Relaxed structures from a DFT study of As on Si's site next to interstitial C in Si (Fd-3m)

They can include metastable forms, forms that only their symmetry keeps from distorting, and reference structures, such as a clean host or a free molecule. Many lattices were held, and may come from another functional. Learned potentials proposed many of the starting structures, and made any amorphous part.

A supercell with the defect (1 As, 1 C and 63 Si atoms, charge -1), relaxed in r2SCAN:
65
Lattice="10.8884 0 0 0 0 10.8885 0 -10.8885 0" pbc="T T T"
Si 0.656 -4.814 0.619
Si 3.438 -2.018 0.638
Si 0.66 -10.167 0.667
Si 6.131 -10.205 0.694
Si 3.403 -7.503 0.683
Si 8.841 -7.503 0.701
Si 6.133 -4.772 0.695
Si 8.81 -2.028 0.656
Si 10.166 -3.421 1.918
Si 2.07 -0.62 1.945
Si 2.039 -6.142 1.987
Si 4.779 -3.394 2.003
Si 4.764 -8.847 2.058
Si 10.197 -8.85 2.073
Si 7.494 -6.122 2.059
Si 7.486 -0.672 2.059
Si 0.815 -2.176 3.111
Si 3.23 -4.603 3.264
Si 8.875 -10.255 3.443
Si 3.391 -10.224 3.406
Si 0.7 -7.474 3.401
Si 6.062 -7.421 3.421
Si 8.872 -4.74 3.392
Si 6.114 -2.056 3.4
C 1.993 -3.389 3.759
Si 7.476 -8.823 4.747
Si 4.624 -5.992 4.711
Si 10.356 -0.85 4.672
Si 2.042 -8.852 4.764
Si 10.257 -6.08 4.765
Si 7.493 -3.4 4.756
Si 4.748 -0.708 4.768
As 1.642 -2.958 5.549
Si 0.71 -10.289 6.087
Si 6.128 -10.216 6.115
Si 3.409 -7.475 6.105
Si 8.87 -7.476 6.105
Si 6.111 -4.771 6.094
Si 8.901 -2.072 6.101
Si 0.602 -4.875 6.386
Si 3.564 -1.958 6.396
Si 10.229 -8.889 7.426
Si 7.525 -0.691 7.442
Si 4.771 -8.839 7.468
Si 7.475 -6.135 7.459
Si 2.083 -6.201 7.562
Si 4.861 -3.444 7.573
Si 10.123 -3.436 7.602
Si 2.068 -0.624 7.582
Si 8.853 -10.207 8.822
Si 0.66 -7.54 8.843
Si 6.129 -7.492 8.839
Si 3.406 -10.145 8.893
Si 3.421 -4.78 8.885
Si 8.76 -4.783 8.899
Si 0.673 -2.044 8.872
Si 6.175 -2.023 8.856
Si 7.492 -8.852 10.202
Si 2.035 -8.821 10.225
Si 10.176 -6.165 10.175
Si 4.785 -6.142 10.227
Si 2.046 -3.403 10.213
Si 7.457 -3.391 10.236
Si 4.791 -0.652 10.181
Si 10.2 -0.663 10.207

A supercell with the defect (1 As, 1 C and 63 Si atoms, charge -1), relaxed in HSE06:
65
Lattice="10.8884 0 0 0 0 10.8885 0 -10.8885 0" pbc="T T T"
Si 0.655 -4.814 0.619
Si 3.438 -2.018 0.638
Si 0.66 -10.167 0.665
Si 6.132 -10.205 0.693
Si 3.403 -7.501 0.685
Si 8.841 -7.503 0.7
Si 6.131 -4.771 0.698
Si 8.808 -2.028 0.653
Si 10.164 -3.421 1.914
Si 2.069 -0.62 1.943
Si 2.04 -6.137 1.989
Si 4.775 -3.395 2.006
Si 10.197 -8.85 2.072
Si 4.765 -8.848 2.057
Si 7.494 -6.122 2.058
Si 7.486 -0.672 2.058
Si 0.815 -2.178 3.106
Si 3.22 -4.593 3.272
Si 8.877 -10.257 3.444
Si 3.391 -10.225 3.405
Si 0.699 -7.474 3.4
Si 6.062 -7.421 3.42
Si 8.873 -4.74 3.392
Si 6.114 -2.056 3.4
C 1.983 -3.385 3.774
Si 7.477 -8.823 4.747
Si 4.621 -5.989 4.709
Si 10.362 -0.854 4.672
Si 2.043 -8.852 4.763
Si 10.261 -6.077 4.765
Si 7.494 -3.4 4.756
Si 4.747 -0.709 4.769
As 1.632 -2.948 5.561
Si 0.713 -10.292 6.085
Si 6.128 -10.216 6.114
Si 3.409 -7.476 6.104
Si 8.873 -7.476 6.103
Si 6.111 -4.773 6.094
Si 8.904 -2.075 6.099
Si 0.606 -4.874 6.389
Si 3.563 -1.959 6.399
Si 10.231 -8.89 7.422
Si 7.527 -0.692 7.439
Si 4.771 -8.84 7.468
Si 7.477 -6.136 7.458
Si 2.084 -6.203 7.564
Si 4.863 -3.447 7.574
Si 10.124 -3.438 7.601
Si 2.07 -0.623 7.582
Si 8.854 -10.207 8.82
Si 0.66 -7.542 8.842
Si 6.13 -7.493 8.839
Si 3.405 -10.142 8.895
Si 3.421 -4.78 8.885
Si 8.759 -4.783 8.899
Si 0.674 -2.046 8.868
Si 6.176 -2.023 8.856
Si 7.494 -8.853 10.201
Si 2.034 -8.819 10.227
Si 10.176 -6.165 10.173
Si 4.786 -6.142 10.228
Si 2.046 -3.403 10.213
Si 7.455 -3.393 10.236
Si 4.791 -0.652 10.18
Si 10.202 -0.664 10.205

A supercell with the defect (1 As, 1 C and 63 Si atoms, charge -1), relaxed in PBEsol:
65
Lattice="10.8884 0 0 0 0 10.8885 0 -10.8885 0" pbc="T T T"
Si 0.659 -4.82 0.615
Si 3.438 -2.019 0.641
Si 0.653 -10.165 0.665
Si 6.131 -10.208 0.692
Si 3.405 -7.499 0.686
Si 8.842 -7.507 0.703
Si 6.129 -4.778 0.701
Si 8.81 -2.024 0.651
Si 10.161 -3.427 1.907
Si 2.074 -0.614 1.944
Si 2.042 -6.138 1.994
Si 4.775 -3.396 2.01
Si 10.192 -8.855 2.079
Si 4.767 -8.849 2.057
Si 7.496 -6.125 2.058
Si 7.488 -0.67 2.06
Si 0.811 -2.176 3.099
Si 3.227 -4.6 3.284
Si 3.391 -10.22 3.408
Si 0.699 -7.476 3.399
Si 6.061 -7.419 3.421
Si 8.87 -4.738 3.39
Si 6.116 -2.056 3.397
Si 8.876 -10.264 3.455
C 1.997 -3.37 3.785
Si 7.477 -8.818 4.745
Si 4.622 -5.995 4.707
Si 10.363 -0.866 4.67
Si 2.039 -8.851 4.766
Si 10.26 -6.075 4.757
Si 7.493 -3.399 4.755
Si 4.752 -0.706 4.761
As 1.619 -2.91 5.58
Si 0.713 -10.303 6.08
Si 6.13 -10.217 6.112
Si 3.414 -7.479 6.103
Si 8.878 -7.474 6.101
Si 6.116 -4.782 6.089
Si 8.903 -2.075 6.101
Si 0.599 -4.878 6.385
Si 3.591 -1.948 6.408
Si 10.233 -8.896 7.413
Si 7.529 -0.691 7.436
Si 4.772 -8.843 7.468
Si 7.48 -6.141 7.456
Si 2.092 -6.203 7.559
Si 4.872 -3.46 7.575
Si 10.114 -3.441 7.607
Si 2.071 -0.625 7.582
Si 8.854 -10.205 8.817
Si 0.654 -7.54 8.833
Si 6.129 -7.493 8.837
Si 3.402 -10.139 8.897
Si 3.419 -4.778 8.886
Si 8.747 -4.785 8.907
Si 0.673 -2.049 8.865
Si 6.172 -2.017 8.851
Si 7.493 -8.854 10.201
Si 2.03 -8.811 10.226
Si 10.172 -6.168 10.172
Si 4.786 -6.143 10.225
Si 2.045 -3.399 10.214
Si 7.446 -3.385 10.241
Si 4.787 -0.65 10.178
Si 10.201 -0.662 10.2

A supercell with the defect (1 As, 1 C and 63 Si atoms, charge -1), relaxed in RPBE:
65
Lattice="10.8884 0 0 0 0 10.8885 0 -10.8885 0" pbc="T T T"
Si 0.658 -4.817 0.617
Si 3.439 -2.019 0.639
Si 0.654 -10.166 0.664
Si 6.131 -10.207 0.692
Si 3.405 -7.5 0.686
Si 8.841 -7.506 0.702
Si 6.13 -4.776 0.698
Si 8.809 -2.025 0.653
Si 10.161 -3.426 1.912
Si 2.072 -0.616 1.943
Si 2.041 -6.139 1.993
Si 4.777 -3.395 2.008
Si 10.193 -8.854 2.077
Si 4.766 -8.849 2.058
Si 7.494 -6.125 2.058
Si 7.488 -0.67 2.06
Si 0.81 -2.174 3.104
Si 3.233 -4.605 3.28
Si 3.391 -10.222 3.407
Si 0.7 -7.477 3.398
Si 6.063 -7.422 3.422
Si 8.87 -4.74 3.39
Si 6.116 -2.056 3.397
Si 8.876 -10.26 3.452
C 1.998 -3.377 3.777
Si 7.477 -8.821 4.745
Si 4.625 -5.997 4.707
Si 10.36 -0.858 4.67
Si 2.04 -8.852 4.765
Si 10.259 -6.08 4.758
Si 7.493 -3.4 4.755
Si 4.753 -0.705 4.762
As 1.619 -2.915 5.58
Si 0.711 -10.296 6.083
Si 6.13 -10.214 6.112
Si 3.412 -7.478 6.102
Si 8.875 -7.476 6.101
Si 6.115 -4.779 6.09
Si 8.902 -2.073 6.099
Si 0.595 -4.883 6.387
Si 3.59 -1.944 6.408
Si 10.231 -8.892 7.418
Si 7.527 -0.691 7.437
Si 4.771 -8.841 7.467
Si 7.478 -6.14 7.456
Si 2.089 -6.203 7.56
Si 4.869 -3.457 7.575
Si 10.115 -3.439 7.604
Si 2.07 -0.622 7.583
Si 8.854 -10.206 8.818
Si 0.657 -7.54 8.838
Si 6.13 -7.493 8.838
Si 3.405 -10.139 8.896
Si 3.419 -4.779 8.885
Si 8.751 -4.786 8.904
Si 0.673 -2.048 8.866
Si 6.174 -2.019 8.852
Si 7.493 -8.854 10.201
Si 2.032 -8.814 10.227
Si 10.174 -6.167 10.174
Si 4.786 -6.143 10.225
Si 2.045 -3.401 10.213
Si 7.45 -3.388 10.239
Si 4.789 -0.651 10.178
Si 10.201 -0.664 10.202
